Relaxed crystal structures

Ba3MgTa2O9 (P-3m1), relaxed in r2SCAN:
{"group": "P-3m1", "cell": {"a": 5.781, "c": 7.103}, "sites": [["Ba", "1a", 0, 0, 0], ["Ba", "2d", "1/3", "2/3", 0.3363], ["Mg", "1b", 0, 0, 0.5], ["Ta", "2d", "1/3", "2/3", 0.823], ["O", "3e", 0.5, 0, 0], ["O", "6i", 0.1719, 0.8281, 0.6752]]}

K2BaTa2O7 (I4/mmm), relaxed in r2SCAN:
{"group": "I4/mmm", "cell": {"a": 4.011, "c": 21.963}, "sites": [["K", "4e", 0, 0, 0.1932], ["Ba", "2a", 0, 0, 0], ["Ta", "4e", 0, 0, 0.401], ["O", "2b", 0, 0, 0.5], ["O", "4e", 0, 0, 0.3171], ["O", "8g", 0, 0.5, 0.0916]]}

Ba3HfTa4O15 (P4/mbm), relaxed in r2SCAN:
{"group": "P4/mbm", "cell": {"a": 12.702, "c": 3.993}, "sites": [["Ba", "2a", 0, 0, 0], ["Ba", "4g", 0.1694, 0.6694, 0], ["Hf", "2c", 0, 0.5, 0.5], ["Ta", "8j", 0.0748, 0.2138, 0.5], ["O", "2d", 0, 0.5, 0], ["O", "4h", 0.2828, 0.7828, 0.5], ["O", "8i", 0.082, 0.2045, 0], ["O", "8j", 0.0095, 0.6633, 0.5], ["O", "8j", 0.0658, 0.8612, 0.5]]}
